Relaxed surfaces of Zr3C2In (P63/mmc)

Miller indices refer to the conventional cell with roughly a = 3.4 Å, c = 20.2 Å. A slab's termination, or an adsorbate's site, needn't be the most stable one. Unless it was free, the lattice is the bulk crystal's, which may come from another functional.

A (0001) slab (4 C, 2 In and 6 Zr atoms), relaxed in r2SCAN with the first 5 atoms held:
12
Lattice="3.3632 0 0 -1.6816 2.9126 0 0 0 32.86" pbc="T T F"
Zr 0 0 12.596
C 0 1.942 14.011
Zr 1.682 0.971 15.168
In 0 0 17.692
Zr 1.682 0.971 20.217
In 0 0 7.525
Zr 0 1.942 10.023
C 1.682 0.971 11.192
C 0 1.942 21.368
Zr 0 0 22.777
C 1.682 0.971 24.218
Zr 0 1.942 25.329

A (10-10) slab (16 C, 8 In and 24 Zr atoms), relaxed in r2SCAN:
48
Lattice="3.3632 0 0 0 20.3843 0 0 0 29.5631" pbc="T T F"
In 0 5.096 7.696
Zr 1.682 2.595 8.609
Zr 1.682 7.597 8.609
C 0 1.493 9.495
C 0 8.699 9.495
In 1.682 5.096 10.417
Zr 1.682 0.129 10.579
Zr 1.682 10.063 10.579
C 0 11.503 11.373
C 0 19.074 11.373
Zr 0 2.68 11.475
Zr 0 7.512 11.475
Zr 1.682 12.684 12.277
Zr 1.682 17.892 12.277
C 1.682 1.459 12.407
C 1.682 8.733 12.407
In 0 15.288 13.173
Zr 0 0.048 13.366
Zr 0 10.144 13.366
In 0 5.096 13.549
C 1.682 11.596 14.247
C 1.682 18.98 14.247
Zr 1.682 2.589 14.386
Zr 1.682 7.603 14.386
Zr 0 12.781 15.177
Zr 0 17.796 15.177
C 0 1.404 15.316
C 0 8.788 15.316
In 1.682 15.288 16.014
Zr 1.682 10.24 16.197
Zr 1.682 20.337 16.197
In 1.682 5.096 16.39
C 0 11.651 17.157
C 0 18.926 17.157
Zr 0 2.492 17.286
Zr 0 7.7 17.286
Zr 1.682 12.872 18.088
Zr 1.682 17.704 18.088
C 1.682 1.311 18.19
C 1.682 8.881 18.19
Zr 0 10.321 18.984
Zr 0 20.255 18.984
In 0 15.288 19.146
C 1.682 11.685 20.068
C 1.682 18.892 20.068
Zr 0 12.788 20.954
Zr 0 17.789 20.954
In 1.682 15.288 21.867

A (10-12) slab (16 C, 8 In and 24 Zr atoms), relaxed in r2SCAN:
48
Lattice="3.3632 0 0 0 21.2004 0 0 0 28.5488" pbc="T T F"
Zr 1.682 6.84 7.737
In 1.682 3.933 8.65
C 0 7.751 8.712
Zr 0 1.371 9.072
C 1.682 0.053 9.595
Zr 1.682 8.744 10.168
Zr 0 19.65 10.255
Zr 0 6.072 10.369
C 1.682 18.042 10.638
Zr 0 16.671 11.191
C 0 9.894 11.302
In 0 3.271 11.524
In 1.682 13.929 11.487
C 1.682 6.995 11.614
Zr 1.682 0.646 11.823
Zr 1.682 10.872 12.42
C 0 20.42 12.375
Zr 0 8.113 12.888
Zr 1.682 18.815 12.92
Zr 1.682 5.383 13.231
C 0 17.189 13.386
Zr 1.682 15.807 13.987
C 1.682 9.312 14.121
In 0 13.101 14.084
C 0 6.286 14.427
In 1.682 2.498 14.464
Zr 0 20.991 14.561
C 1.682 19.609 15.163
Zr 0 10.216 15.318
Zr 0 17.983 15.629
Zr 1.682 7.485 15.661
Zr 0 4.727 16.128
C 1.682 16.379 16.174
Zr 0 14.952 16.726
C 0 8.604 16.935
In 1.682 12.327 17.025
In 0 1.67 17.062
C 1.682 5.704 17.247
Zr 1.682 20.127 17.358
C 0 18.756 17.911
Zr 1.682 9.526 18.179
Zr 1.682 17.149 18.294
Zr 0 6.855 18.38
C 0 15.545 18.954
Zr 1.682 14.228 19.477
C 1.682 7.847 19.837
In 0 11.666 19.899
Zr 0 8.758 20.812

A (1 0 -1 14) slab (32 C, 16 In and 48 Zr atoms), relaxed in r2SCAN with the first 52 atoms held:
96
Lattice="3.3632 0 0 0 45.5879 0 0 0 29.2386" pbc="T T F"
Zr 0 16.649 11.841
Zr 1.682 22.141 11.971
Zr 0 44.935 11.971
Zr 0 27.633 12.101
C 0 1.716 12.368
C 1.682 18.035 12.442
Zr 0 3.97 12.535
In 1.682 9.441 12.622
In 0 32.235 12.622
Zr 1.682 37.706 12.709
C 0 23.642 12.802
C 1.682 39.96 12.876
Zr 1.682 14.044 13.144
Zr 0 19.536 13.273
Zr 1.682 42.33 13.273
Zr 1.682 25.028 13.403
C 0 15.429 13.744
C 1.682 44.699 13.67
Zr 1.682 1.365 13.837
In 0 6.836 13.924
In 1.682 29.63 13.924
Zr 0 35.101 14.012
C 1.682 21.037 14.105
C 0 37.355 14.178
Zr 0 11.438 14.446
Zr 1.682 16.93 14.576
Zr 0 39.724 14.576
Zr 0 22.422 14.705
C 1.682 12.824 15.047
C 0 42.094 14.973
Zr 0 44.348 15.14
In 1.682 4.231 15.227
In 0 27.025 15.227
Zr 1.682 32.496 15.314
C 0 18.431 15.407
C 1.682 34.75 15.481
Zr 1.682 8.833 15.748
Zr 0 14.325 15.878
Zr 1.682 37.119 15.878
Zr 1.682 19.817 16.008
C 0 10.219 16.349
C 1.682 39.489 16.275
Zr 1.682 41.743 16.442
In 0 1.626 16.529
In 1.682 24.42 16.529
Zr 0 29.89 16.617
C 1.682 15.826 16.709
C 0 32.145 16.783
Zr 0 6.228 17.051
Zr 1.682 11.72 17.18
Zr 0 34.514 17.18
Zr 0 17.212 17.31
Zr 1.682 2.25 7.586
Zr 0 45.472 8.799
C 0 2.136 8.962
Zr 0 21.942 9.289
Zr 0 4.489 9.451
C 0 6.559 9.808
C 1.682 23.266 9.858
Zr 1.682 42.897 10.133
C 1.682 45.103 10.272
Zr 1.682 19.276 10.555
Zr 1.682 1.908 10.683
Zr 0 24.704 10.78
C 1.682 4.296 11.038
Zr 1.682 6.688 11.033
C 0 20.64 11.114
Zr 0 40.311 11.43
C 1.682 26.312 11.481
C 0 42.548 11.568
C 0 36.909 17.548
C 1.682 7.633 17.682
Zr 0 39.165 17.723
In 0 21.809 17.821
In 1.682 44.569 17.833
C 1.682 29.885 17.857
C 0 13.211 18.015
Zr 1.682 3.719 18.347
Zr 0 9.137 18.449
Zr 1.682 31.916 18.409
Zr 1.682 14.615 18.585
C 1.682 34.318 18.935
C 0 4.988 18.997
Zr 1.682 36.59 19.016
In 1.682 19.18 19.137
In 0 42.007 19.126
C 1.682 10.625 19.33
Zr 1.682 6.598 19.68
Zr 0 12.031 19.92
Zr 0 34.045 20.312
In 0 16.501 20.444
In 1.682 39.405 20.413
C 0 8.046 20.595
Zr 1.682 9.368 21.157
In 1.682 14.025 21.71
In 0 36.827 21.652

A (10-11) slab (16 C, 8 In and 24 Zr atoms), relaxed in r2SCAN with the first 26 atoms held:
48
Lattice="3.3632 0 0 1.6816 20.5914 0 0 0 29.5402" pbc="T T F"
C 1.682 0.714 11.785
In 1.682 14.723 11.825
C 3.363 10.941 12.265
Zr 1.682 19.767 12.546
C 1.682 8.003 12.826
In 3.363 4.221 13.267
C 3.363 18.23 13.307
Zr 1.682 11.949 13.39
Zr 1.682 1.585 13.871
Zr 3.363 9.266 13.988
Zr 1.682 16.947 14.104
Zr 1.682 6.583 14.585
C 3.363 0.302 14.668
In 3.363 14.311 14.708
C 1.682 10.529 15.149
Zr 3.363 19.355 15.429
C 3.363 7.591 15.71
In 1.682 3.809 16.15
C 1.682 17.818 16.19
Zr 3.363 11.537 16.273
Zr 3.363 1.173 16.754
Zr 1.682 8.854 16.871
Zr 3.363 16.535 16.988
Zr 3.363 6.171 17.468
In 1.682 13.899 17.592
C 3.363 20.481 17.552
In 3.363 5.037 7.695
Zr 1.682 2.383 8.208
C 3.363 1.136 8.894
Zr 1.682 7.447 8.929
Zr 3.363 20.228 9.798
C 3.363 8.44 9.94
In 1.682 4.651 10.351
C 1.682 18.685 10.426
Zr 3.363 2.052 11.012
Zr 1.682 9.639 11.242
Zr 3.363 17.408 11.186
Zr 3.363 6.956 11.703
C 3.363 10.092 18.011
Zr 1.682 18.943 18.177
C 1.682 7.185 18.568
Zr 1.682 11.171 19.139
C 3.363 17.43 19.102
Zr 3.363 8.487 19.607
Zr 1.682 16.173 19.766
In 3.363 13.593 20.499
C 1.682 9.64 20.945
Zr 3.363 10.705 21.774

A (20-21) slab (32 C, 16 In and 48 Zr atoms), relaxed in r2SCAN with the first 59 atoms held:
96
Lattice="3.3632 0 0 1.6816 40.8726 0 0 0 30.5567" pbc="T T F"
C 3.363 11.301 11.838
Zr 3.363 37.961 11.796
In 1.682 25.208 11.858
C 1.682 1.065 12.08
Zr 1.682 30.291 12.221
C 3.363 18.645 12.362
C 1.682 8.409 12.604
Zr 3.363 22.621 12.646
In 1.682 35.374 12.584
Zr 1.682 12.386 12.888
Zr 1.682 40.457 12.947
Zr 3.363 27.657 13.006
Zr 1.682 17.421 13.248
In 3.363 4.668 13.31
C 3.363 31.633 13.29
C 1.682 21.398 13.532
Zr 3.363 9.751 13.674
C 3.363 38.977 13.815
In 3.363 14.834 14.037
Zr 1.682 2.081 14.099
C 1.682 28.742 14.057
Zr 1.682 32.718 14.341
Zr 3.363 19.917 14.4
Zr 1.682 7.117 14.459
C 1.682 11.093 14.743
Zr 1.682 37.754 14.701
In 3.363 25.001 14.763
C 3.363 0.858 14.985
Zr 3.363 30.084 15.126
C 1.682 18.437 15.267
C 3.363 8.202 15.51
In 3.363 35.167 15.489
Zr 1.682 22.413 15.552
Zr 3.363 12.178 15.794
Zr 1.682 27.449 15.911
Zr 3.363 40.25 15.852
In 1.682 4.46 16.216
Zr 3.363 17.214 16.153
C 1.682 31.426 16.195
C 3.363 21.19 16.438
Zr 1.682 9.544 16.579
C 1.682 38.77 16.72
In 1.682 14.627 16.942
Zr 3.363 1.873 17.004
C 3.363 28.534 16.962
Zr 3.363 32.511 17.246
Zr 1.682 19.71 17.305
Zr 3.363 6.909 17.364
C 3.363 10.886 17.648
Zr 3.363 37.546 17.606
In 1.682 24.793 17.668
C 1.682 0.65 17.89
Zr 1.682 29.876 18.031
C 3.363 18.23 18.173
C 1.682 7.994 18.415
In 1.682 34.959 18.395
Zr 3.363 22.206 18.457
Zr 1.682 11.97 18.699
Zr 1.682 40.042 18.758
In 3.363 5.068 7.699
Zr 1.682 2.45 8.397
Zr 1.682 7.565 8.759
C 3.363 1.255 9.172
In 3.363 25.381 9.17
C 3.363 8.636 9.694
Zr 1.682 22.766 9.844
Zr 1.682 27.869 10.189
Zr 3.363 40.692 10.188
In 1.682 4.88 10.371
C 3.363 21.566 10.605
Zr 1.682 9.918 10.907
C 1.682 39.199 10.933
C 3.363 28.987 11.096
Zr 3.363 2.334 11.212
Zr 3.363 7.279 11.562
Zr 1.682 20.129 11.632
Zr 3.363 27.265 18.844
Zr 1.682 16.956 19.04
C 3.363 31.198 19.085
Zr 3.363 9.359 19.349
C 1.682 20.968 19.325
C 3.363 38.594 19.69
In 3.363 14.397 19.873
C 1.682 28.348 19.859
Zr 3.363 19.473 20.064
Zr 1.682 32.354 20.128
Zr 1.682 37.349 20.415
C 1.682 10.636 20.571
Zr 3.363 29.722 20.796
C 1.682 18.032 21.083
In 3.363 34.852 21.323
Zr 3.363 11.712 21.5
Zr 3.363 16.834 21.851
C 1.682 30.967 22.046
In 1.682 14.213 22.548
Zr 3.363 32.084 22.802

A (20-23) slab (32 C, 16 In and 48 Zr atoms), relaxed in r2SCAN with the first 54 atoms held:
96
Lattice="3.3632 0 0 1.6816 41.6946 0 0 0 29.8973" pbc="T T F"
Zr 3.363 6.637 11.826
In 3.363 24.915 11.772
Zr 3.363 17.01 12.064
Zr 1.682 40.474 12.128
Zr 1.682 22.243 12.192
Zr 1.682 32.616 12.43
In 1.682 14.338 12.484
C 3.363 10.535 12.662
Zr 3.363 29.898 12.84
C 3.363 38.887 12.781
C 3.363 20.908 12.899
C 1.682 7.565 13.018
In 3.363 3.762 13.196
Zr 1.682 27.179 13.25
Zr 1.682 37.552 13.488
Zr 1.682 1.09 13.616
Zr 1.682 19.321 13.552
Zr 1.682 11.463 13.854
In 3.363 34.88 13.908
C 1.682 31.077 14.086
C 3.363 17.735 14.205
Zr 3.363 8.745 14.264
C 1.682 41.45 14.323
C 3.363 28.107 14.442
In 1.682 24.304 14.62
Zr 1.682 6.027 14.674
Zr 1.682 16.4 14.912
Zr 3.363 21.632 15.04
Zr 3.363 39.863 14.976
In 3.363 13.728 15.332
Zr 3.363 32.005 15.277
C 1.682 9.925 15.51
C 1.682 38.277 15.629
C 1.682 20.298 15.747
Zr 1.682 29.287 15.688
C 3.363 6.955 15.866
In 1.682 3.152 16.044
Zr 3.363 26.569 16.098
Zr 3.363 36.942 16.336
Zr 3.363 18.711 16.4
Zr 3.363 0.48 16.464
Zr 3.363 10.853 16.701
In 1.682 34.27 16.756
C 3.363 30.467 16.934
Zr 1.682 8.135 17.112
C 1.682 17.124 17.053
C 3.363 40.84 17.171
C 1.682 27.497 17.29
Zr 3.363 5.417 17.522
In 3.363 23.694 17.468
Zr 3.363 15.789 17.759
Zr 1.682 39.253 17.824
Zr 1.682 21.022 17.888
Zr 1.682 31.395 18.125
In 3.363 4.969 7.701
Zr 1.682 28.374 7.817
Zr 1.682 2.285 8.03
C 3.363 0.99 8.62
C 3.363 29.371 8.716
In 1.682 25.413 8.896
Zr 1.682 7.291 9.09
Zr 3.363 22.793 9.447
Zr 3.363 41.122 9.416
C 1.682 39.537 9.937
C 1.682 21.491 10.023
Zr 1.682 30.444 10.139
C 3.363 8.219 10.162
In 1.682 4.404 10.329
Zr 3.363 27.734 10.418
Zr 3.363 38.213 10.611
Zr 3.363 1.75 10.8
Zr 3.363 19.925 10.84
In 1.682 35.518 11.169
C 3.363 31.623 11.27
C 1.682 18.349 11.378
C 1.682 0.357 11.469
Zr 1.682 9.323 11.55
C 1.682 28.736 11.617
C 3.363 9.289 18.337
In 1.682 13.109 18.253
Zr 3.363 28.702 18.397
C 3.363 37.682 18.547
C 3.363 19.684 18.574
C 1.682 6.352 18.69
Zr 1.682 18.108 19.112
Zr 1.682 36.347 19.089
Zr 1.682 10.282 19.542
In 3.363 33.728 19.648
Zr 3.363 7.576 19.817
C 1.682 29.769 19.823
C 3.363 16.544 19.931
Zr 1.682 15.245 20.515
Zr 3.363 30.759 20.731
In 3.363 12.611 21.086
C 1.682 8.631 21.236
Zr 3.363 9.634 22.138

A (1 0 -1 13) slab (32 C, 16 In and 48 Zr atoms), relaxed in r2SCAN with the first 62 atoms held:
96
Lattice="3.3632 0 0 1.6816 43.0024 0 0 0 31.0344" pbc="T T F"
C 1.682 40.324 11.74
C 1.682 18.396 11.97
Zr 1.682 42.705 12.066
C 3.363 24.011 12.161
C 3.363 2.083 12.391
Zr 1.682 25.415 12.719
Zr 1.682 14.428 12.793
Zr 3.363 19.921 12.756
Zr 3.363 35.501 13.023
In 1.682 30.031 13.101
C 3.363 37.76 13.121
C 3.363 15.831 13.351
Zr 3.363 40.14 13.446
C 1.682 21.447 13.541
In 3.363 7.247 13.791
C 3.363 42.52 13.771
Zr 1.682 1.776 13.87
Zr 1.682 17.357 14.137
Zr 3.363 22.85 14.1
Zr 3.363 11.863 14.173
Zr 1.682 32.937 14.403
In 3.363 27.466 14.482
C 1.682 35.195 14.502
C 1.682 13.266 14.732
Zr 1.682 37.575 14.827
C 3.363 18.882 14.922
In 1.682 4.682 15.172
C 1.682 39.956 15.152
Zr 1.682 42.214 15.25
Zr 3.363 14.792 15.517
Zr 1.682 20.285 15.481
Zr 1.682 9.299 15.554
Zr 3.363 30.372 15.784
In 1.682 24.901 15.862
C 3.363 32.631 15.882
C 3.363 10.702 16.112
Zr 3.363 35.011 16.208
C 1.682 16.317 16.303
C 3.363 37.391 16.533
In 3.363 2.118 16.553
Zr 3.363 39.649 16.631
Zr 3.363 6.734 16.935
Zr 1.682 12.227 16.898
Zr 3.363 17.721 16.861
In 3.363 22.337 17.243
Zr 1.682 27.808 17.165
C 1.682 30.066 17.263
C 1.682 8.137 17.493
Zr 1.682 32.446 17.588
C 3.363 13.753 17.683
C 1.682 34.827 17.913
In 3.363 42.556 17.933
Zr 1.682 37.085 18.012
Zr 1.682 15.156 18.242
Zr 1.682 4.169 18.315
Zr 3.363 9.663 18.279
In 1.682 19.772 18.624
C 3.363 27.501 18.644
C 3.363 5.573 18.874
Zr 3.363 29.882 18.969
C 1.682 11.188 19.064
C 3.363 32.262 19.294
Zr 1.682 2.592 7.733
Zr 3.363 22.183 8.719
Zr 3.363 0.181 8.876
C 3.363 2.519 9.074
C 1.682 23.519 9.241
Zr 1.682 19.579 10.053
Zr 3.363 24.985 10.11
Zr 3.363 40.651 10.277
C 3.363 42.879 10.398
C 3.363 20.955 10.585
Zr 1.682 2.128 10.773
C 1.682 26.59 10.758
Zr 3.363 17.002 11.437
Zr 1.682 22.485 11.418
Zr 3.363 27.884 11.402
Zr 1.682 38.073 11.668
In 1.682 40.036 19.279
Zr 3.363 34.527 19.391
Zr 1.682 7.182 19.566
Zr 3.363 12.584 19.59
In 3.363 17.182 20.012
Zr 1.682 27.448 20.274
C 3.363 8.619 20.43
C 1.682 29.696 20.652
In 3.363 37.487 20.656
Zr 1.682 31.958 20.766
Zr 1.682 10.001 20.991
In 1.682 14.54 21.375
C 3.363 27.07 21.968
In 1.682 34.978 22.009
Zr 3.363 29.421 22.175
In 3.363 12.153 22.706
Zr 1.682 27.005 23.325
In 3.363 32.603 23.28

A (10-13) slab (16 C, 8 In and 24 Zr atoms), relaxed in r2SCAN with the first 21 atoms held:
48
Lattice="3.3632 0 0 1.6816 22.1782 0 0 0 28.627" pbc="T T F"
C 1.682 17.053 11.971
In 1.682 12.904 12.306
Zr 3.363 15.607 12.408
Zr 1.682 4.327 12.854
Zr 3.363 7.073 12.975
Zr 1.682 9.819 13.096
Zr 1.682 20.717 13.542
In 1.682 1.241 13.644
C 3.363 19.271 13.979
C 3.363 5.007 14.202
Zr 1.682 17.588 14.313
C 1.682 7.991 14.425
C 3.363 15.905 14.648
In 3.363 11.757 14.983
Zr 1.682 14.459 15.085
Zr 3.363 3.179 15.531
Zr 1.682 5.925 15.652
Zr 3.363 8.671 15.773
Zr 3.363 19.569 16.219
In 3.363 0.094 16.321
C 1.682 18.123 16.656
Zr 1.682 6.575 7.745
In 1.682 3.458 8.21
Zr 3.363 0.779 8.296
C 3.363 21.566 8.629
C 3.363 7.371 8.826
Zr 1.682 19.911 9.116
C 3.363 18.22 9.342
Zr 1.682 16.841 9.76
Zr 3.363 5.434 10.172
Zr 1.682 8.141 10.431
In 3.363 2.427 10.911
Zr 3.363 21.896 10.919
C 1.682 20.405 11.309
C 1.682 6.172 11.549
Zr 3.363 18.747 11.693
C 3.363 9.072 11.769
C 1.682 3.921 16.854
Zr 3.363 16.478 16.857
C 3.363 6.811 17.071
C 1.682 14.77 17.351
In 1.682 10.692 17.749
Zr 3.363 13.397 17.705
Zr 3.363 4.853 18.19
Zr 1.682 7.57 18.417
C 1.682 5.636 19.78
In 3.363 9.426 20.314
Zr 3.363 6.398 20.888

A (10-14) slab (20 C, 10 In and 30 Zr atoms), relaxed in r2SCAN:
60
Lattice="3.3632 0 0 0 23.4788 0 0 0 27.0826" pbc="T T F"
C 1.682 9.287 7.647
Zr 0 4.471 8.137
Zr 1.682 22.31 8.256
C 0 20.904 8.442
In 0 1.437 8.478
Zr 1.682 7.336 8.461
In 0 13.298 8.517
Zr 0 10.056 8.598
C 0 17.526 8.689
Zr 1.682 19.178 8.704
Zr 1.682 16.061 8.9
C 1.682 5.072 9.398
C 0 8.051 9.901
Zr 1.682 3.156 10.631
Zr 0 20.938 10.749
In 1.682 11.832 10.866
C 1.682 19.422 10.948
Zr 0 5.897 10.959
In 1.682 0.103 11.092
Zr 0 17.739 11.085
C 1.682 16.023 11.153
Zr 1.682 8.638 11.305
Zr 0 14.548 11.393
C 0 3.718 12.034
C 1.682 6.691 12.472
Zr 0 1.775 13.221
Zr 1.682 19.463 13.22
In 0 10.365 13.419
Zr 1.682 4.513 13.541
Zr 1.682 16.252 13.541
C 0 17.96 13.452
C 0 14.545 13.631
In 0 22.14 13.664
Zr 0 7.251 13.862
Zr 1.682 13.042 13.863
C 1.682 2.335 14.611
C 0 5.308 15.048
Zr 0 17.957 15.69
Zr 1.682 0.388 15.777
C 1.682 16.482 15.93
In 1.682 8.923 15.991
Zr 0 14.765 15.997
Zr 0 3.129 16.124
C 1.682 13.083 16.135
In 1.682 20.673 16.217
Zr 0 11.566 16.333
Zr 1.682 5.87 16.451
C 0 0.975 17.181
C 1.682 3.954 17.685
Zr 1.682 16.444 18.183
Zr 1.682 13.327 18.378
C 0 14.979 18.394
Zr 0 22.449 18.485
Zr 1.682 1.69 18.622
In 0 7.589 18.604
C 0 11.601 18.641
In 0 19.207 18.565
Zr 1.682 10.195 18.826
Zr 0 4.555 18.946
C 1.682 23.218 19.435

A (1 0 -1 13) slab (32 C, 16 In and 48 Zr atoms), relaxed in r2SCAN with the first 55 atoms held:
96
Lattice="3.3632 0 0 1.6816 43.0024 0 0 0 29.8839" pbc="T T F"
Zr 3.363 20.114 11.872
In 1.682 14.643 11.951
C 3.363 22.372 11.97
C 3.363 0.444 12.201
Zr 3.363 24.752 12.296
C 1.682 6.059 12.391
C 3.363 27.133 12.621
In 1.682 34.862 12.641
Zr 3.363 29.391 12.719
Zr 3.363 7.462 12.949
Zr 1.682 1.969 12.986
Zr 1.682 39.478 13.023
In 3.363 12.078 13.331
Zr 1.682 17.549 13.253
C 1.682 19.808 13.351
C 3.363 40.881 13.581
Zr 1.682 22.188 13.676
C 3.363 3.494 13.771
C 1.682 24.568 14.002
In 3.363 32.297 14.021
Zr 1.682 26.826 14.1
Zr 1.682 4.898 14.33
Zr 3.363 36.913 14.403
Zr 1.682 42.407 14.367
Zr 3.363 14.985 14.633
In 1.682 9.514 14.712
C 3.363 17.243 14.732
C 1.682 38.317 14.962
Zr 3.363 19.623 15.057
C 1.682 0.93 15.152
C 3.363 22.004 15.382
In 1.682 29.733 15.402
Zr 3.363 24.262 15.481
Zr 3.363 2.333 15.711
Zr 3.363 39.842 15.747
Zr 1.682 34.349 15.784
Zr 1.682 12.42 16.014
In 3.363 6.949 16.092
C 1.682 14.678 16.112
C 3.363 35.752 16.343
Zr 1.682 17.059 16.438
C 1.682 41.368 16.533
C 1.682 19.439 16.763
In 3.363 27.168 16.783
Zr 1.682 21.697 16.861
Zr 1.682 37.278 17.128
Zr 3.363 42.771 17.091
Zr 3.363 31.784 17.165
Zr 3.363 9.856 17.395
In 1.682 4.385 17.473
C 3.363 12.114 17.493
C 1.682 33.188 17.723
Zr 3.363 14.494 17.818
C 3.363 38.803 17.913
C 3.363 16.874 18.144
Zr 3.363 6.821 7.577
C 1.682 8.157 8.11
Zr 1.682 4.213 8.899
Zr 3.363 9.613 8.991
Zr 3.363 25.035 9.203
C 3.363 5.581 9.435
C 1.682 11.212 9.658
Zr 3.363 1.615 10.283
Zr 1.682 7.107 10.275
Zr 3.363 12.511 10.272
Zr 1.682 22.678 10.49
C 1.682 24.931 10.581
C 1.682 3.003 10.787
C 3.363 8.625 11.012
Zr 1.682 27.305 11.003
C 1.682 29.352 11.47
Zr 3.363 4.545 11.614
Zr 1.682 10.023 11.637
Zr 3.363 42.056 11.66
In 1.682 24.643 18.131
Zr 3.363 19.144 18.244
Zr 3.363 34.796 18.415
Zr 1.682 40.2 18.44
In 3.363 1.782 18.849
C 1.682 9.581 18.905
Zr 1.682 7.209 18.96
Zr 1.682 11.971 19.193
C 1.682 36.234 19.279
C 1.682 14.362 19.534
In 3.363 22.132 19.495
Zr 1.682 16.607 19.597
Zr 3.363 37.615 19.84
C 3.363 7.348 20.183
In 3.363 42.174 20.218
Zr 3.363 9.43 20.5
C 3.363 11.799 20.927
In 1.682 19.662 20.857
Zr 3.363 14.072 21.018
In 1.682 39.778 21.551
In 3.363 17.285 22.091
Zr 1.682 11.705 22.304
